Relaxed structures from a DFT study of the etch step *NH + HF(g) → F (on 1 Ti) + *NH-H (HF splitting its H-F bond; once the site has reacted with 1 HF) on bare TiN(100)

They can include metastable forms and reference structures, such as a clean host or a free molecule. Learned potentials proposed many of the starting structures, and made any amorphous part.

A slab (FHN52Ti52), relaxed in r2SCAN+rVV10 with the first 52 atoms held:
106
Lattice="10.77 0 0 0 10.77 0 0 0 22.5" pbc="T T F"
N 0 0 6
Ti 2.071 0.414 6
N 4.142 0.828 6
Ti 6.213 1.243 6
N 8.285 1.657 6
Ti 10.356 2.071 6
N 1.657 2.485 6
Ti 3.728 2.9 6
N 5.799 3.314 6
Ti 7.87 3.728 6
N 9.941 4.142 6
Ti 1.243 4.557 6
N 3.314 4.971 6
Ti 5.385 5.385 6
N 7.456 5.799 6
Ti 9.527 6.213 6
N 0.828 6.628 6
Ti 2.9 7.042 6
N 4.971 7.456 6
Ti 7.042 7.87 6
N 9.113 8.285 6
Ti 0.414 8.699 6
N 2.485 9.113 6
Ti 4.557 9.527 6
N 6.628 9.941 6
Ti 8.699 10.356 6
Ti 0 0 8.112
N 2.071 0.414 8.112
Ti 4.142 0.828 8.112
N 6.213 1.243 8.112
Ti 8.285 1.657 8.112
N 10.356 2.071 8.112
Ti 1.657 2.485 8.112
N 3.728 2.9 8.112
Ti 5.799 3.314 8.112
N 7.87 3.728 8.112
Ti 9.941 4.142 8.112
N 1.243 4.557 8.112
Ti 3.314 4.971 8.112
N 5.385 5.385 8.112
Ti 7.456 5.799 8.112
N 9.527 6.213 8.112
Ti 0.828 6.628 8.112
N 2.9 7.042 8.112
Ti 4.971 7.456 8.112
N 7.042 7.87 8.112
Ti 9.113 8.285 8.112
N 0.414 8.699 8.112
Ti 2.485 9.113 8.112
N 4.557 9.527 8.112
Ti 6.628 9.941 8.112
N 8.699 10.356 8.112
Ti 2.067 0.408 10.229
N 4.141 0.829 10.236
Ti 6.213 1.245 10.219
N 8.283 1.659 10.236
Ti 10.357 2.066 10.23
N 1.656 2.49 10.236
Ti 3.728 2.899 10.218
N 5.798 3.315 10.234
Ti 7.866 3.73 10.218
N 9.94 4.141 10.239
Ti 1.241 4.574 10.216
N 3.315 4.971 10.237
Ti 5.383 5.383 10.217
N 7.462 5.8 10.239
Ti 9.552 6.223 10.224
Ti 2.871 7.038 10.226
N 4.968 7.455 10.238
Ti 7.051 7.872 10.23
N 9.116 8.287 10.24
Ti 0.418 8.681 10.215
N 2.484 9.111 10.24
Ti 4.55 9.527 10.23
N 6.627 9.942 10.236
Ti 8.707 10.356 10.227
N 0.003 10.764 10.24
N 0.827 6.627 10.291
Ti 10.756 0.098 12.229
Ti 4.144 0.845 12.232
Ti 8.267 1.662 12.232
Ti 1.669 2.501 12.228
Ti 5.798 3.313 12.231
Ti 9.923 4.121 12.234
Ti 3.34 4.971 12.232
Ti 7.447 5.781 12.228
Ti 4.998 7.448 12.23
Ti 9.019 8.275 12.228
Ti 2.577 9.128 12.229
Ti 6.607 9.953 12.233
N 9.512 6.208 12.348
N 2.916 7.043 12.348
N 2.073 0.419 12.389
N 6.212 1.247 12.387
N 10.349 2.079 12.403
N 3.735 2.899 12.384
N 7.864 3.727 12.386
N 1.25 4.538 12.38
N 5.386 5.38 12.386
N 7.039 7.866 12.403
N 4.561 9.531 12.401
N 8.695 10.361 12.386
Ti 0.849 6.489 12.475
N 0.402 8.756 12.514
H 0.441 8.553 13.523
F 0.806 6.722 14.321

A slab (F2H2N52Ti52), relaxed in r2SCAN+rVV10 with the first 52 atoms held:
108
Lattice="10.77 0 0 0 10.77 0 0 0 22.5" pbc="T T F"
N 0 0 6
Ti 2.071 0.414 6
N 4.142 0.828 6
Ti 6.213 1.243 6
N 8.285 1.657 6
Ti 10.356 2.071 6
N 1.657 2.485 6
Ti 3.728 2.9 6
N 5.799 3.314 6
Ti 7.87 3.728 6
N 9.941 4.142 6
Ti 1.243 4.557 6
N 3.314 4.971 6
Ti 5.385 5.385 6
N 7.456 5.799 6
Ti 9.527 6.213 6
N 0.828 6.628 6
Ti 2.9 7.042 6
N 4.971 7.456 6
Ti 7.042 7.87 6
N 9.113 8.285 6
Ti 0.414 8.699 6
N 2.485 9.113 6
Ti 4.557 9.527 6
N 6.628 9.941 6
Ti 8.699 10.356 6
Ti 0 0 8.112
N 2.071 0.414 8.112
Ti 4.142 0.828 8.112
N 6.213 1.243 8.112
Ti 8.285 1.657 8.112
N 10.356 2.071 8.112
Ti 1.657 2.485 8.112
N 3.728 2.9 8.112
Ti 5.799 3.314 8.112
N 7.87 3.728 8.112
Ti 9.941 4.142 8.112
N 1.243 4.557 8.112
Ti 3.314 4.971 8.112
N 5.385 5.385 8.112
Ti 7.456 5.799 8.112
N 9.527 6.213 8.112
Ti 0.828 6.628 8.112
N 2.9 7.042 8.112
Ti 4.971 7.456 8.112
N 7.042 7.87 8.112
Ti 9.113 8.285 8.112
N 0.414 8.699 8.112
Ti 2.485 9.113 8.112
N 4.557 9.527 8.112
Ti 6.628 9.941 8.112
N 8.699 10.356 8.112
Ti 2.071 0.408 10.229
N 4.143 0.829 10.236
Ti 6.214 1.245 10.22
N 8.284 1.655 10.236
Ti 10.357 2.065 10.225
N 1.657 2.49 10.236
Ti 3.729 2.902 10.219
N 5.798 3.315 10.234
Ti 7.866 3.73 10.216
N 9.939 4.144 10.236
Ti 1.241 4.573 10.231
N 3.313 4.972 10.239
Ti 5.381 5.384 10.215
N 7.459 5.8 10.237
Ti 9.54 6.235 10.226
Ti 2.876 7.04 10.235
N 4.972 7.455 10.237
Ti 7.061 7.873 10.232
Ti 0.409 8.692 10.213
N 2.485 9.111 10.238
Ti 4.557 9.525 10.226
N 6.63 9.942 10.239
Ti 8.71 10.339 10.234
N 0.003 10.767 10.237
N 0.826 6.631 10.27
N 9.117 8.287 10.269
Ti 10.757 0.107 12.221
Ti 4.146 0.848 12.232
Ti 8.265 1.661 12.231
Ti 1.668 2.512 12.231
Ti 5.798 3.314 12.23
Ti 9.927 4.115 12.228
Ti 3.331 4.973 12.236
Ti 7.449 5.775 12.227
Ti 4.997 7.446 12.231
Ti 2.594 9.126 12.221
Ti 6.609 9.953 12.238
N 9.509 6.187 12.31
Ti 0.836 6.514 12.347
Ti 9.004 8.266 12.343
N 2.076 0.42 12.386
N 6.213 1.249 12.387
N 10.351 2.08 12.401
N 3.733 2.901 12.386
N 7.862 3.725 12.384
N 1.246 4.543 12.398
N 5.383 5.379 12.383
N 2.907 7.046 12.38
N 7.029 7.862 12.398
N 4.568 9.534 12.401
N 8.699 10.365 12.38
N 0.442 8.742 12.459
H 0.44 8.725 13.483
F 0.491 6.756 14.409
F 9.358 8.023 14.415
H 10.264 7.337 14.494

A slab (F2H2N52Ti52), relaxed in r2SCAN+rVV10 with the first 52 atoms held:
108
Lattice="10.77 0 0 0 10.77 0 0 0 22.5" pbc="T T F"
N 0 0 6
Ti 2.071 0.414 6
N 4.142 0.828 6
Ti 6.213 1.243 6
N 8.285 1.657 6
Ti 10.356 2.071 6
N 1.657 2.485 6
Ti 3.728 2.9 6
N 5.799 3.314 6
Ti 7.87 3.728 6
N 9.941 4.142 6
Ti 1.243 4.557 6
N 3.314 4.971 6
Ti 5.385 5.385 6
N 7.456 5.799 6
Ti 9.527 6.213 6
N 0.828 6.628 6
Ti 2.9 7.042 6
N 4.971 7.456 6
Ti 7.042 7.87 6
N 9.113 8.285 6
Ti 0.414 8.699 6
N 2.485 9.113 6
Ti 4.557 9.527 6
N 6.628 9.941 6
Ti 8.699 10.356 6
Ti 0 0 8.112
N 2.071 0.414 8.112
Ti 4.142 0.828 8.112
N 6.213 1.243 8.112
Ti 8.285 1.657 8.112
N 10.356 2.071 8.112
Ti 1.657 2.485 8.112
N 3.728 2.9 8.112
Ti 5.799 3.314 8.112
N 7.87 3.728 8.112
Ti 9.941 4.142 8.112
N 1.243 4.557 8.112
Ti 3.314 4.971 8.112
N 5.385 5.385 8.112
Ti 7.456 5.799 8.112
N 9.527 6.213 8.112
Ti 0.828 6.628 8.112
N 2.9 7.042 8.112
Ti 4.971 7.456 8.112
N 7.042 7.87 8.112
Ti 9.113 8.285 8.112
N 0.414 8.699 8.112
Ti 2.485 9.113 8.112
N 4.557 9.527 8.112
Ti 6.628 9.941 8.112
N 8.699 10.356 8.112
Ti 2.053 0.407 10.218
N 4.138 0.829 10.231
Ti 6.22 1.241 10.221
N 8.289 1.655 10.236
Ti 10.36 2.055 10.215
N 1.659 2.496 10.231
Ti 3.731 2.902 10.209
N 5.797 3.313 10.229
Ti 7.866 3.719 10.223
N 9.941 4.14 10.233
Ti 1.241 4.581 10.205
N 3.313 4.973 10.23
Ti 5.378 5.384 10.209
N 7.457 5.794 10.232
Ti 9.551 6.225 10.222
Ti 2.867 7.038 10.217
N 4.964 7.453 10.232
Ti 7.048 7.874 10.227
N 9.111 8.285 10.237
Ti 0.405 8.698 10.215
N 2.483 9.113 10.239
Ti 4.558 9.526 10.236
N 6.635 9.943 10.237
Ti 8.725 10.359 10.221
N 0.824 6.635 10.287
N 0.005 10.767 10.3
Ti 4.133 0.85 12.222
Ti 8.243 1.742 12.226
Ti 1.684 2.535 12.219
Ti 5.779 3.314 12.225
Ti 9.935 4.148 12.223
Ti 3.336 4.974 12.225
Ti 7.429 5.756 12.223
Ti 4.992 7.437 12.224
Ti 9.022 8.158 12.215
Ti 2.584 9.1 12.226
Ti 6.523 9.939 12.228
N 2.915 7.038 12.345
Ti 0.132 0.169 12.431
N 2.096 0.435 12.374
N 6.21 1.248 12.387
N 10.355 2.097 12.367
N 3.736 2.908 12.378
N 7.861 3.729 12.395
N 1.256 4.545 12.369
N 5.379 5.377 12.381
N 9.508 6.196 12.354
N 7.029 7.856 12.4
N 0.407 8.701 12.429
N 4.551 9.525 12.41
Ti 0.865 6.511 12.496
N 8.638 10.344 12.494
H 0.372 8.741 13.457
H 8.894 10.346 13.491
F 0.808 6.708 14.321
F 10.69 10.671 14.282
